Relaxed structures from a DFT study of these cases:
- a 2-atom Sn cluster on Ti(0001)
- a single Sn adatom on Ti(0001)
- a 3-atom Sn cluster on Ti(0001)
- a 4-atom Sn cluster on Ti(0001)
- a 5-atom Sn cluster on Ti(0001)
- a 6-atom Sn cluster on Ti(0001)

They can include metastable forms and reference structures, such as a clean host or a free molecule. Learned potentials proposed many of the starting structures, and made any amorphous part.

A slab (SnTi64, net moment 15.2 μB), relaxed in PBEsol with the first 32 atoms held:
65
Lattice="11.6044 0 0 5.8022 10.0497 0 0 0 25.1666" pbc="T T F"
Ti 0 0 1.982
Ti 2.901 0 1.982
Ti 5.802 0 1.982
Ti 8.703 0 1.982
Ti 1.45 2.512 1.982
Ti 4.352 2.512 1.982
Ti 7.253 2.512 1.982
Ti 10.154 2.512 1.982
Ti 2.901 5.025 1.982
Ti 5.802 5.025 1.982
Ti 8.703 5.025 1.982
Ti 11.604 5.025 1.982
Ti 4.352 7.537 1.982
Ti 7.253 7.537 1.982
Ti 10.154 7.537 1.982
Ti 13.055 7.537 1.982
Ti 2.901 1.675 4.273
Ti 5.802 1.675 4.273
Ti 8.703 1.675 4.273
Ti 11.604 1.675 4.273
Ti 4.352 4.187 4.273
Ti 7.253 4.187 4.273
Ti 10.154 4.187 4.273
Ti 13.055 4.187 4.273
Ti 5.802 6.7 4.273
Ti 8.703 6.7 4.273
Ti 11.604 6.7 4.273
Ti 14.506 6.7 4.273
Ti 7.253 9.212 4.273
Ti 10.154 9.212 4.273
Ti 13.055 9.212 4.273
Ti 15.956 9.212 4.273
Ti 11.574 0.046 6.526
Ti 2.987 0.057 6.637
Ti 8.754 5.043 6.646
Ti 14.483 5.045 6.646
Ti 4.411 7.511 6.65
Ti 7.234 7.459 6.639
Ti 11.614 9.98 6.641
Ti 8.646 0.03 6.657
Ti 1.475 2.464 6.673
Ti 4.313 2.544 6.677
Ti 7.269 2.527 6.667
Ti 10.13 2.504 6.679
Ti 11.606 4.963 6.657
Ti 5.782 5.051 6.689
Ti 10.081 7.577 6.677
Ti 13.127 7.57 6.675
Ti 7.228 9.235 8.635
Ti 5.787 1.651 8.75
Ti 11.607 6.695 8.731
Ti 15.987 9.233 8.713
Ti 11.604 1.618 8.809
Ti 4.34 4.206 8.817
Ti 7.263 4.213 8.782
Ti 10.143 4.201 8.829
Ti 13.081 4.182 8.797
Ti 8.688 6.675 8.844
Ti 14.548 6.688 8.818
Ti 2.892 1.651 8.912
Ti 8.693 1.668 8.876
Ti 5.815 6.745 8.929
Ti 10.173 9.227 8.851
Ti 13.022 9.217 8.856
Sn 5.924 9.784 10.984

A slab (SnTi64, net moment 15.4 μB), relaxed in PBEsol with the first 32 atoms held:
65
Lattice="11.6044 0 0 5.8022 10.0497 0 0 0 25.1666" pbc="T T F"
Ti 0 0 1.982
Ti 2.901 0 1.982
Ti 5.802 0 1.982
Ti 8.703 0 1.982
Ti 1.45 2.512 1.982
Ti 4.352 2.512 1.982
Ti 7.253 2.512 1.982
Ti 10.154 2.512 1.982
Ti 2.901 5.025 1.982
Ti 5.802 5.025 1.982
Ti 8.703 5.025 1.982
Ti 11.604 5.025 1.982
Ti 4.352 7.537 1.982
Ti 7.253 7.537 1.982
Ti 10.154 7.537 1.982
Ti 13.055 7.537 1.982
Ti 2.901 1.675 4.273
Ti 5.802 1.675 4.273
Ti 8.703 1.675 4.273
Ti 11.604 1.675 4.273
Ti 4.352 4.187 4.273
Ti 7.253 4.187 4.273
Ti 10.154 4.187 4.273
Ti 13.055 4.187 4.273
Ti 5.802 6.7 4.273
Ti 8.703 6.7 4.273
Ti 11.604 6.7 4.273
Ti 14.506 6.7 4.273
Ti 7.253 9.212 4.273
Ti 10.154 9.212 4.273
Ti 13.055 9.212 4.273
Ti 15.956 9.212 4.273
Ti 10.164 2.413 6.641
Ti 4.328 2.55 6.576
Ti 7.373 2.582 6.622
Ti 12.966 2.563 6.639
Ti 8.622 5.083 6.64
Ti 11.69 5.075 6.645
Ti 10.154 7.434 6.638
Ti 15.951 7.535 6.628
Ti 8.682 10.038 6.596
Ti 11.626 10.012 6.576
Ti 0.068 0.001 6.702
Ti 8.621 0.013 6.714
Ti 5.773 4.947 6.714
Ti 2.943 4.98 6.708
Ti 7.288 7.596 6.702
Ti 13.035 7.596 6.709
Ti 5.844 1.699 8.626
Ti 2.885 1.681 8.701
Ti 10.152 4.186 8.671
Ti 10.152 9.194 8.699
Ti 5.786 6.705 8.764
Ti 14.521 6.709 8.784
Ti 15.953 9.196 8.764
Ti 8.728 1.695 8.87
Ti 11.59 1.679 8.861
Ti 4.353 4.056 8.94
Ti 7.283 4.199 8.871
Ti 13.048 4.195 8.854
Ti 8.7 6.683 8.86
Ti 11.606 6.69 8.856
Ti 7.337 9.261 8.925
Ti 12.94 9.28 8.941
Sn 4.48 0.908 10.893

A slab (SnTi64, net moment 3.8 μB), relaxed in r2SCAN+rVV10 with the first 32 atoms held:
65
Lattice="11.712 0 0 5.856 10.1429 0 0 0 25.4" pbc="T T F"
Ti 0 0 2
Ti 2.928 0 2
Ti 5.856 0 2
Ti 8.784 0 2
Ti 1.464 2.535 2
Ti 4.392 2.535 2
Ti 7.32 2.535 2
Ti 10.248 2.535 2
Ti 2.928 5.072 2
Ti 5.856 5.072 2
Ti 8.784 5.072 2
Ti 11.712 5.072 2
Ti 4.392 7.607 2
Ti 7.32 7.607 2
Ti 10.248 7.607 2
Ti 13.176 7.607 2
Ti 2.928 1.691 4.313
Ti 5.856 1.691 4.313
Ti 8.784 1.691 4.313
Ti 11.712 1.691 4.313
Ti 4.392 4.226 4.313
Ti 7.32 4.226 4.313
Ti 10.248 4.226 4.313
Ti 13.176 4.226 4.313
Ti 5.856 6.762 4.313
Ti 8.784 6.762 4.313
Ti 11.712 6.762 4.313
Ti 14.64 6.762 4.313
Ti 7.32 9.297 4.313
Ti 10.248 9.297 4.313
Ti 13.176 9.297 4.313
Ti 16.104 9.297 4.313
Ti 11.687 0.022 6.631
Ti 2.967 0.029 6.745
Ti 7.305 7.558 6.744
Ti 8.777 0.006 6.777
Ti 1.477 2.499 6.78
Ti 4.377 2.542 6.802
Ti 7.326 2.535 6.792
Ti 10.244 2.529 6.78
Ti 11.711 5.047 6.773
Ti 5.846 5.082 6.807
Ti 8.807 5.072 6.791
Ti 14.628 5.075 6.783
Ti 4.433 7.602 6.776
Ti 10.214 7.626 6.781
Ti 13.202 7.622 6.774
Ti 11.721 10.119 6.793
Ti 7.283 9.314 8.803
Ti 11.718 1.615 8.938
Ti 11.713 6.761 8.936
Ti 16.173 9.324 8.921
Ti 2.896 1.655 9.048
Ti 5.85 1.687 8.975
Ti 8.805 1.678 9.016
Ti 4.381 4.233 8.99
Ti 7.323 4.236 8.98
Ti 10.257 4.204 8.989
Ti 13.173 4.193 8.971
Ti 8.768 6.776 8.991
Ti 14.665 6.777 8.97
Ti 10.232 9.3 8.998
Ti 13.193 9.297 8.997
Ti 5.869 6.809 9.059
Sn 6.083 9.979 11.198

A slab (SnTi64, net moment 4.6 μB), relaxed in RPBE with the first 32 atoms held:
65
Lattice="11.8676 0 0 5.9338 10.2777 0 0 0 25.7376" pbc="T T F"
Ti 0 0 2.027
Ti 2.967 0 2.027
Ti 5.934 0 2.027
Ti 8.9 0 2.027
Ti 1.483 2.569 2.027
Ti 4.451 2.569 2.027
Ti 7.418 2.569 2.027
Ti 10.384 2.569 2.027
Ti 2.967 5.139 2.027
Ti 5.934 5.139 2.027
Ti 8.9 5.139 2.027
Ti 11.867 5.139 2.027
Ti 4.451 7.708 2.027
Ti 7.418 7.708 2.027
Ti 10.384 7.708 2.027
Ti 13.351 7.708 2.027
Ti 2.967 1.713 4.37
Ti 5.934 1.713 4.37
Ti 8.9 1.713 4.37
Ti 11.867 1.713 4.37
Ti 4.451 4.282 4.37
Ti 7.418 4.282 4.37
Ti 10.384 4.282 4.37
Ti 13.351 4.282 4.37
Ti 5.934 6.852 4.37
Ti 8.9 6.852 4.37
Ti 11.867 6.852 4.37
Ti 14.835 6.852 4.37
Ti 7.418 9.421 4.37
Ti 10.384 9.421 4.37
Ti 13.351 9.421 4.37
Ti 16.318 9.421 4.37
Ti 11.862 0.002 6.691
Ti 2.983 0.032 6.813
Ti 8.892 0.025 6.816
Ti 1.514 2.553 6.815
Ti 4.433 2.563 6.845
Ti 7.429 2.563 6.846
Ti 10.356 2.562 6.815
Ti 8.924 5.147 6.827
Ti 11.867 5.093 6.821
Ti 14.816 5.147 6.826
Ti 5.931 5.156 6.845
Ti 4.481 7.688 6.816
Ti 7.395 7.678 6.814
Ti 10.345 7.73 6.817
Ti 13.388 7.731 6.82
Ti 11.869 10.25 6.828
Ti 7.373 9.446 8.948
Ti 5.929 1.703 9.024
Ti 11.867 1.66 8.968
Ti 4.445 4.285 9.029
Ti 7.423 4.289 9.026
Ti 10.385 4.269 9.034
Ti 13.351 4.269 9.028
Ti 8.897 6.857 9.03
Ti 11.867 6.851 8.975
Ti 14.844 6.859 9.026
Ti 10.378 9.417 9.033
Ti 13.359 9.422 9.035
Ti 16.363 9.444 8.968
Ti 2.942 1.695 9.098
Ti 8.922 1.698 9.091
Ti 5.936 6.883 9.1
Sn 5.971 10.257 11.309

A slab (Sn2Ti64, net moment 15.4 μB), relaxed in PBEsol with the first 32 atoms held:
66
Lattice="11.6044 0 0 5.8022 10.0497 0 0 0 25.1666" pbc="T T F"
Ti 0 0 1.982
Ti 2.901 0 1.982
Ti 5.802 0 1.982
Ti 8.703 0 1.982
Ti 1.45 2.512 1.982
Ti 4.352 2.512 1.982
Ti 7.253 2.512 1.982
Ti 10.154 2.512 1.982
Ti 2.901 5.025 1.982
Ti 5.802 5.025 1.982
Ti 8.703 5.025 1.982
Ti 11.604 5.025 1.982
Ti 4.352 7.537 1.982
Ti 7.253 7.537 1.982
Ti 10.154 7.537 1.982
Ti 13.055 7.537 1.982
Ti 2.901 1.675 4.273
Ti 5.802 1.675 4.273
Ti 8.703 1.675 4.273
Ti 11.604 1.675 4.273
Ti 4.352 4.187 4.273
Ti 7.253 4.187 4.273
Ti 10.154 4.187 4.273
Ti 13.055 4.187 4.273
Ti 5.802 6.7 4.273
Ti 8.703 6.7 4.273
Ti 11.604 6.7 4.273
Ti 14.506 6.7 4.273
Ti 7.253 9.212 4.273
Ti 10.154 9.212 4.273
Ti 13.055 9.212 4.273
Ti 15.956 9.212 4.273
Ti 4.255 2.57 6.545
Ti 7.355 2.569 6.546
Ti 10.229 2.508 6.621
Ti 12.969 2.527 6.618
Ti 4.378 7.514 6.64
Ti 7.224 7.521 6.643
Ti 8.76 10.012 6.645
Ti 11.603 9.957 6.603
Ti 14.443 10.025 6.649
Ti 11.613 0.074 6.727
Ti 5.803 4.893 6.725
Ti 2.952 5.019 6.698
Ti 8.648 5.025 6.695
Ti 11.612 5.115 6.659
Ti 10.137 7.561 6.684
Ti 13.075 7.566 6.687
Ti 5.801 1.737 8.532
Ti 2.828 1.665 8.716
Ti 8.768 1.666 8.737
Ti 10.178 4.191 8.78
Ti 13.031 4.191 8.796
Ti 5.801 6.65 8.779
Ti 8.695 6.72 8.806
Ti 14.514 6.718 8.806
Ti 11.605 6.762 8.828
Ti 7.288 9.178 8.812
Ti 15.924 9.175 8.797
Ti 11.603 1.709 8.922
Ti 4.337 4.027 8.947
Ti 7.268 4.03 8.947
Ti 10.191 9.292 8.921
Ti 13.019 9.293 8.925
Sn 4.317 1.621 11.002
Sn 7.246 1.63 11.009

A slab (Sn2Ti64, net moment 14.8 μB), relaxed in PBEsol with the first 32 atoms held:
66
Lattice="11.6044 0 0 5.8022 10.0497 0 0 0 25.1666" pbc="T T F"
Ti 0 0 1.982
Ti 2.901 0 1.982
Ti 5.802 0 1.982
Ti 8.703 0 1.982
Ti 1.45 2.512 1.982
Ti 4.352 2.512 1.982
Ti 7.253 2.512 1.982
Ti 10.154 2.512 1.982
Ti 2.901 5.025 1.982
Ti 5.802 5.025 1.982
Ti 8.703 5.025 1.982
Ti 11.604 5.025 1.982
Ti 4.352 7.537 1.982
Ti 7.253 7.537 1.982
Ti 10.154 7.537 1.982
Ti 13.055 7.537 1.982
Ti 2.901 1.675 4.273
Ti 5.802 1.675 4.273
Ti 8.703 1.675 4.273
Ti 11.604 1.675 4.273
Ti 4.352 4.187 4.273
Ti 7.253 4.187 4.273
Ti 10.154 4.187 4.273
Ti 13.055 4.187 4.273
Ti 5.802 6.7 4.273
Ti 8.703 6.7 4.273
Ti 11.604 6.7 4.273
Ti 14.506 6.7 4.273
Ti 7.253 9.212 4.273
Ti 10.154 9.212 4.273
Ti 13.055 9.212 4.273
Ti 15.956 9.212 4.273
Ti 5.747 0.022 6.644
Ti 10.152 2.381 6.622
Ti 5.778 4.899 6.58
Ti 8.597 5.079 6.557
Ti 11.712 5.081 6.62
Ti 7.344 7.612 6.583
Ti 15.789 7.629 6.587
Ti 8.67 0.071 6.672
Ti 7.356 2.515 6.674
Ti 13.004 2.533 6.669
Ti 4.326 2.565 6.703
Ti 3.011 5.033 6.71
Ti 10.192 7.435 6.679
Ti 12.971 7.521 6.669
Ti 5.842 9.94 6.716
Ti 8.639 10.036 6.705
Ti 5.732 6.732 8.514
Ti 10.178 4.165 8.574
Ti 11.635 1.622 8.825
Ti 2.89 1.67 8.8
Ti 5.838 1.689 8.776
Ti 7.29 4.232 8.831
Ti 13.111 4.173 8.822
Ti 8.672 6.631 8.837
Ti 14.45 6.722 8.835
Ti 10.147 9.16 8.781
Ti 13.041 9.211 8.769
Ti 15.9 9.235 8.839
Ti 8.749 1.728 8.95
Ti 11.576 6.621 8.947
Ti 4.467 4.262 8.972
Ti 7.238 9.06 8.976
Sn 9.269 4.682 11.04
Sn 6.625 6.206 10.976

A slab (Sn2Ti64, net moment 16.1 μB), relaxed in PBEsol with the first 32 atoms held:
66
Lattice="11.6044 0 0 5.8022 10.0497 0 0 0 25.1666" pbc="T T F"
Ti 0 0 1.982
Ti 2.901 0 1.982
Ti 5.802 0 1.982
Ti 8.703 0 1.982
Ti 1.45 2.512 1.982
Ti 4.352 2.512 1.982
Ti 7.253 2.512 1.982
Ti 10.154 2.512 1.982
Ti 2.901 5.025 1.982
Ti 5.802 5.025 1.982
Ti 8.703 5.025 1.982
Ti 11.604 5.025 1.982
Ti 4.352 7.537 1.982
Ti 7.253 7.537 1.982
Ti 10.154 7.537 1.982
Ti 13.055 7.537 1.982
Ti 2.901 1.675 4.273
Ti 5.802 1.675 4.273
Ti 8.703 1.675 4.273
Ti 11.604 1.675 4.273
Ti 4.352 4.187 4.273
Ti 7.253 4.187 4.273
Ti 10.154 4.187 4.273
Ti 13.055 4.187 4.273
Ti 5.802 6.7 4.273
Ti 8.703 6.7 4.273
Ti 11.604 6.7 4.273
Ti 14.506 6.7 4.273
Ti 7.253 9.212 4.273
Ti 10.154 9.212 4.273
Ti 13.055 9.212 4.273
Ti 15.956 9.212 4.273
Ti 0.178 0.102 6.539
Ti 8.53 0.101 6.539
Ti 4.353 7.337 6.539
Ti 8.695 5.02 6.648
Ti 11.616 5.02 6.648
Ti 10.157 7.548 6.648
Ti 10.155 2.378 6.699
Ti 4.352 2.512 6.67
Ti 7.305 2.587 6.67
Ti 13.006 2.589 6.669
Ti 5.893 5.032 6.67
Ti 14.418 5.033 6.672
Ti 7.138 7.605 6.699
Ti 13.171 7.604 6.697
Ti 8.746 9.968 6.669
Ti 11.568 9.968 6.672
Ti 15.958 9.215 8.323
Ti 10.154 4.155 8.75
Ti 2.841 1.639 8.755
Ti 5.86 1.641 8.757
Ti 4.353 4.253 8.757
Ti 8.676 6.715 8.75
Ti 11.631 6.714 8.75
Ti 8.693 1.597 8.908
Ti 11.616 1.6 8.908
Ti 7.275 4.2 8.868
Ti 13.031 4.199 8.868
Ti 5.73 6.729 8.907
Ti 14.575 6.73 8.909
Ti 10.152 9.184 8.868
Ti 7.193 9.258 8.91
Ti 13.116 9.256 8.909
Sn 15.933 9.179 10.891
Sn 15.96 9.214 13.61

A slab (Sn2Ti64, net moment 5.1 μB), relaxed in r2SCAN+rVV10 with the first 32 atoms held:
66
Lattice="11.712 0 0 5.856 10.1429 0 0 0 25.4" pbc="T T F"
Ti 0 0 2
Ti 2.928 0 2
Ti 5.856 0 2
Ti 8.784 0 2
Ti 1.464 2.535 2
Ti 4.392 2.535 2
Ti 7.32 2.535 2
Ti 10.248 2.535 2
Ti 2.928 5.072 2
Ti 5.856 5.072 2
Ti 8.784 5.072 2
Ti 11.712 5.072 2
Ti 4.392 7.607 2
Ti 7.32 7.607 2
Ti 10.248 7.607 2
Ti 13.176 7.607 2
Ti 2.928 1.691 4.313
Ti 5.856 1.691 4.313
Ti 8.784 1.691 4.313
Ti 11.712 1.691 4.313
Ti 4.392 4.226 4.313
Ti 7.32 4.226 4.313
Ti 10.248 4.226 4.313
Ti 13.176 4.226 4.313
Ti 5.856 6.762 4.313
Ti 8.784 6.762 4.313
Ti 11.712 6.762 4.313
Ti 14.64 6.762 4.313
Ti 7.32 9.297 4.313
Ti 10.248 9.297 4.313
Ti 13.176 9.297 4.313
Ti 16.104 9.297 4.313
Ti 4.326 2.574 6.664
Ti 7.385 2.573 6.664
Ti 10.276 2.55 6.746
Ti 13.144 2.55 6.743
Ti 11.71 10.066 6.706
Ti 11.711 0.046 6.8
Ti 5.854 4.976 6.845
Ti 2.972 5.072 6.803
Ti 8.739 5.074 6.802
Ti 11.711 5.111 6.781
Ti 4.406 7.608 6.765
Ti 7.303 7.608 6.767
Ti 10.215 7.616 6.812
Ti 13.207 7.617 6.81
Ti 8.819 10.14 6.754
Ti 14.601 10.14 6.755
Ti 5.854 1.718 8.723
Ti 2.913 1.701 8.899
Ti 8.795 1.701 8.903
Ti 11.711 1.714 8.991
Ti 10.244 4.242 8.96
Ti 13.178 4.24 8.96
Ti 5.853 6.707 8.96
Ti 8.754 6.765 8.987
Ti 11.712 6.821 8.989
Ti 14.665 6.763 8.986
Ti 7.335 9.3 8.967
Ti 16.086 9.299 8.965
Ti 10.26 9.395 9.037
Ti 13.159 9.396 9.037
Ti 4.374 4.09 9.08
Ti 7.335 4.092 9.078
Sn 4.391 1.675 11.208
Sn 7.314 1.68 11.21

A slab (Sn2Ti64, net moment 5.6 μB), relaxed in RPBE with the first 32 atoms held:
66
Lattice="11.8676 0 0 5.9338 10.2777 0 0 0 25.7376" pbc="T T F"
Ti 0 0 2.027
Ti 2.967 0 2.027
Ti 5.934 0 2.027
Ti 8.9 0 2.027
Ti 1.483 2.569 2.027
Ti 4.451 2.569 2.027
Ti 7.418 2.569 2.027
Ti 10.384 2.569 2.027
Ti 2.967 5.139 2.027
Ti 5.934 5.139 2.027
Ti 8.9 5.139 2.027
Ti 11.867 5.139 2.027
Ti 4.451 7.708 2.027
Ti 7.418 7.708 2.027
Ti 10.384 7.708 2.027
Ti 13.351 7.708 2.027
Ti 2.967 1.713 4.37
Ti 5.934 1.713 4.37
Ti 8.9 1.713 4.37
Ti 11.867 1.713 4.37
Ti 4.451 4.282 4.37
Ti 7.418 4.282 4.37
Ti 10.384 4.282 4.37
Ti 13.351 4.282 4.37
Ti 5.934 6.852 4.37
Ti 8.9 6.852 4.37
Ti 11.867 6.852 4.37
Ti 14.835 6.852 4.37
Ti 7.418 9.421 4.37
Ti 10.384 9.421 4.37
Ti 13.351 9.421 4.37
Ti 16.318 9.421 4.37
Ti 4.393 2.608 6.718
Ti 7.458 2.611 6.716
Ti 11.848 0.045 6.838
Ti 10.437 2.588 6.8
Ti 13.319 2.555 6.803
Ti 2.998 5.133 6.85
Ti 11.852 5.172 6.838
Ti 4.472 7.694 6.825
Ti 7.395 7.684 6.816
Ti 11.871 10.204 6.782
Ti 14.794 10.249 6.801
Ti 8.953 10.268 6.807
Ti 5.939 5.06 6.874
Ti 8.873 5.111 6.855
Ti 10.364 7.734 6.854
Ti 13.365 7.719 6.855
Ti 5.931 1.738 8.843
Ti 8.905 1.718 8.942
Ti 2.978 1.719 8.98
Ti 13.344 4.285 9.022
Ti 5.933 6.815 9.023
Ti 8.879 6.85 9.025
Ti 11.863 6.88 9.039
Ti 14.853 6.855 9.035
Ti 7.426 9.42 8.997
Ti 16.303 9.422 9.025
Ti 11.869 1.716 9.06
Ti 4.433 4.164 9.113
Ti 7.43 4.157 9.127
Ti 10.385 4.283 9.053
Ti 10.401 9.498 9.114
Ti 13.343 9.497 9.104
Sn 7.484 1.797 11.345
Sn 4.46 1.859 11.365

A slab (Sn2Ti64, net moment 0.2 μB), relaxed in r2SCAN+rVV10 with the first 32 atoms held:
66
Lattice="11.712 0 0 5.856 10.1429 0 0 0 25.4" pbc="T T F"
Ti 0 0 2
Ti 2.928 0 2
Ti 5.856 0 2
Ti 8.784 0 2
Ti 1.464 2.535 2
Ti 4.392 2.535 2
Ti 7.32 2.535 2
Ti 10.248 2.535 2
Ti 2.928 5.072 2
Ti 5.856 5.072 2
Ti 8.784 5.072 2
Ti 11.712 5.072 2
Ti 4.392 7.607 2
Ti 7.32 7.607 2
Ti 10.248 7.607 2
Ti 13.176 7.607 2
Ti 2.928 1.691 4.313
Ti 5.856 1.691 4.313
Ti 8.784 1.691 4.313
Ti 11.712 1.691 4.313
Ti 4.392 4.226 4.313
Ti 7.32 4.226 4.313
Ti 10.248 4.226 4.313
Ti 13.176 4.226 4.313
Ti 5.856 6.762 4.313
Ti 8.784 6.762 4.313
Ti 11.712 6.762 4.313
Ti 14.64 6.762 4.313
Ti 7.32 9.297 4.313
Ti 10.248 9.297 4.313
Ti 13.176 9.297 4.313
Ti 16.104 9.297 4.313
Ti 0.157 0.091 6.64
Ti 8.624 0.092 6.641
Ti 4.392 7.423 6.641
Ti 10.249 2.417 6.796
Ti 4.391 2.535 6.768
Ti 7.358 2.579 6.802
Ti 13.135 2.578 6.803
Ti 5.912 5.083 6.802
Ti 8.775 5.066 6.762
Ti 11.72 5.068 6.762
Ti 14.583 5.083 6.803
Ti 10.249 7.616 6.762
Ti 7.218 7.667 6.796
Ti 13.278 7.666 6.796
Ti 8.8 10.086 6.803
Ti 11.694 10.088 6.803
Ti 16.102 9.297 8.457
Ti 2.897 1.673 8.946
Ti 5.886 1.673 8.946
Ti 10.249 4.181 8.927
Ti 4.392 4.26 8.946
Ti 8.745 6.785 8.927
Ti 11.752 6.785 8.929
Ti 7.334 4.235 9.02
Ti 13.161 4.234 9.02
Ti 10.247 9.28 9.019
Ti 8.819 1.621 9.071
Ti 11.676 1.616 9.076
Ti 5.813 6.826 9.071
Ti 14.684 6.827 9.071
Ti 7.237 9.304 9.076
Ti 13.255 9.304 9.072
Sn 16.151 9.331 11.031
Sn 16.082 9.295 13.751

A slab (Sn2Ti64, net moment 5.1 μB), relaxed in RPBE with the first 32 atoms held:
66
Lattice="11.8676 0 0 5.9338 10.2777 0 0 0 25.7376" pbc="T T F"
Ti 0 0 2.027
Ti 2.967 0 2.027
Ti 5.934 0 2.027
Ti 8.9 0 2.027
Ti 1.483 2.569 2.027
Ti 4.451 2.569 2.027
Ti 7.418 2.569 2.027
Ti 10.384 2.569 2.027
Ti 2.967 5.139 2.027
Ti 5.934 5.139 2.027
Ti 8.9 5.139 2.027
Ti 11.867 5.139 2.027
Ti 4.451 7.708 2.027
Ti 7.418 7.708 2.027
Ti 10.384 7.708 2.027
Ti 13.351 7.708 2.027
Ti 2.967 1.713 4.37
Ti 5.934 1.713 4.37
Ti 8.9 1.713 4.37
Ti 11.867 1.713 4.37
Ti 4.451 4.282 4.37
Ti 7.418 4.282 4.37
Ti 10.384 4.282 4.37
Ti 13.351 4.282 4.37
Ti 5.934 6.852 4.37
Ti 8.9 6.852 4.37
Ti 11.867 6.852 4.37
Ti 14.835 6.852 4.37
Ti 7.418 9.421 4.37
Ti 10.384 9.421 4.37
Ti 13.351 9.421 4.37
Ti 16.318 9.421 4.37
Ti 0.15 0.086 6.713
Ti 8.753 0.085 6.713
Ti 4.451 7.538 6.713
Ti 10.384 2.463 6.847
Ti 4.451 2.569 6.829
Ti 7.452 2.614 6.843
Ti 13.318 2.615 6.841
Ti 5.99 5.146 6.842
Ti 8.888 5.131 6.822
Ti 11.88 5.13 6.822
Ti 14.778 5.146 6.842
Ti 10.384 7.723 6.822
Ti 7.325 7.761 6.847
Ti 13.444 7.761 6.846
Ti 8.924 10.225 6.841
Ti 11.846 10.224 6.842
Ti 16.319 9.423 8.598
Ti 2.943 1.699 9.006
Ti 5.957 1.698 9.006
Ti 10.383 4.245 8.994
Ti 4.45 4.309 9.006
Ti 8.869 6.868 8.994
Ti 11.899 6.869 8.993
Ti 8.916 1.654 9.109
Ti 11.853 1.656 9.107
Ti 7.426 4.287 9.067
Ti 13.343 4.287 9.066
Ti 5.89 6.895 9.109
Ti 14.878 6.895 9.11
Ti 7.361 9.437 9.107
Ti 10.384 9.411 9.066
Ti 13.41 9.436 9.109
Sn 16.295 9.39 11.213
Sn 16.304 9.418 14.007

A slab (Sn3Ti64, net moment 12.8 μB), relaxed in PBEsol with the first 32 atoms held:
67
Lattice="11.6044 0 0 5.8022 10.0497 0 0 0 25.1666" pbc="T T F"
Ti 0 0 1.982
Ti 2.901 0 1.982
Ti 5.802 0 1.982
Ti 8.703 0 1.982
Ti 1.45 2.512 1.982
Ti 4.352 2.512 1.982
Ti 7.253 2.512 1.982
Ti 10.154 2.512 1.982
Ti 2.901 5.025 1.982
Ti 5.802 5.025 1.982
Ti 8.703 5.025 1.982
Ti 11.604 5.025 1.982
Ti 4.352 7.537 1.982
Ti 7.253 7.537 1.982
Ti 10.154 7.537 1.982
Ti 13.055 7.537 1.982
Ti 2.901 1.675 4.273
Ti 5.802 1.675 4.273
Ti 8.703 1.675 4.273
Ti 11.604 1.675 4.273
Ti 4.352 4.187 4.273
Ti 7.253 4.187 4.273
Ti 10.154 4.187 4.273
Ti 13.055 4.187 4.273
Ti 5.802 6.7 4.273
Ti 8.703 6.7 4.273
Ti 11.604 6.7 4.273
Ti 14.506 6.7 4.273
Ti 7.253 9.212 4.273
Ti 10.154 9.212 4.273
Ti 13.055 9.212 4.273
Ti 15.956 9.212 4.273
Ti 5.908 0.106 6.599
Ti 10.193 2.374 6.599
Ti 8.561 5.043 6.558
Ti 10.215 7.407 6.557
Ti 15.816 7.58 6.6
Ti 7.341 7.658 6.557
Ti 8.705 0.005 6.678
Ti 2.762 0.068 6.661
Ti 4.307 2.461 6.711
Ti 7.364 2.593 6.715
Ti 13.034 2.582 6.71
Ti 5.823 4.871 6.664
Ti 2.973 5.016 6.71
Ti 11.732 5.122 6.665
Ti 12.936 7.595 6.713
Ti 5.818 9.92 6.713
Ti 10.146 4.157 8.558
Ti 5.779 6.725 8.556
Ti 10.187 9.222 8.557
Ti 8.705 6.701 8.663
Ti 11.657 1.583 8.806
Ti 5.86 1.768 8.806
Ti 14.399 6.705 8.806
Ti 2.881 1.639 8.902
Ti 8.748 1.694 8.87
Ti 4.395 4.188 8.902
Ti 13.037 4.226 8.901
Ti 13.022 9.243 8.868
Ti 15.95 9.17 8.868
Ti 7.351 4.285 9.074
Ti 11.475 6.739 9.074
Ti 7.288 9.083 9.071
Sn 9.649 5.157 11.03
Sn 6.894 6.658 11.029
Sn 9.569 8.293 11.031

A slab (Sn3Ti64, net moment 13.8 μB), relaxed in PBEsol with the first 32 atoms held:
67
Lattice="11.6044 0 0 5.8022 10.0497 0 0 0 25.1666" pbc="T T F"
Ti 0 0 1.982
Ti 2.901 0 1.982
Ti 5.802 0 1.982
Ti 8.703 0 1.982
Ti 1.45 2.512 1.982
Ti 4.352 2.512 1.982
Ti 7.253 2.512 1.982
Ti 10.154 2.512 1.982
Ti 2.901 5.025 1.982
Ti 5.802 5.025 1.982
Ti 8.703 5.025 1.982
Ti 11.604 5.025 1.982
Ti 4.352 7.537 1.982
Ti 7.253 7.537 1.982
Ti 10.154 7.537 1.982
Ti 13.055 7.537 1.982
Ti 2.901 1.675 4.273
Ti 5.802 1.675 4.273
Ti 8.703 1.675 4.273
Ti 11.604 1.675 4.273
Ti 4.352 4.187 4.273
Ti 7.253 4.187 4.273
Ti 10.154 4.187 4.273
Ti 13.055 4.187 4.273
Ti 5.802 6.7 4.273
Ti 8.703 6.7 4.273
Ti 11.604 6.7 4.273
Ti 14.506 6.7 4.273
Ti 7.253 9.212 4.273
Ti 10.154 9.212 4.273
Ti 13.055 9.212 4.273
Ti 15.956 9.212 4.273
Ti 3.067 0.122 6.598
Ti 11.483 0.081 6.595
Ti 2.925 4.931 6.616
Ti 11.639 4.987 6.622
Ti 7.286 7.426 6.554
Ti 4.475 7.608 6.56
Ti 12.98 7.579 6.552
Ti 1.414 2.42 6.736
Ti 7.301 2.506 6.65
Ti 10.188 2.518 6.68
Ti 4.363 2.591 6.676
Ti 5.733 5.001 6.658
Ti 10.015 7.611 6.65
Ti 14.471 9.915 6.731
Ti 11.673 9.993 6.682
Ti 8.767 5.091 6.758
Ti 7.307 9.264 8.504
Ti 14.496 6.747 8.568
Ti 11.504 6.676 8.684
Ti 8.719 1.629 8.784
Ti 5.803 1.675 8.76
Ti 7.212 4.18 8.81
Ti 5.841 6.713 8.786
Ti 11.594 1.546 8.947
Ti 2.953 1.72 8.866
Ti 10.213 4.155 8.861
Ti 13.056 4.238 8.854
Ti 16.02 9.093 8.918
Ti 10.164 9.249 8.888
Ti 4.317 4.276 8.966
Ti 8.608 6.808 8.962
Ti 13.036 9.037 8.969
Sn 12.921 6.582 10.993
Sn 6.584 8.641 10.999
Sn 4.258 6.594 11.094
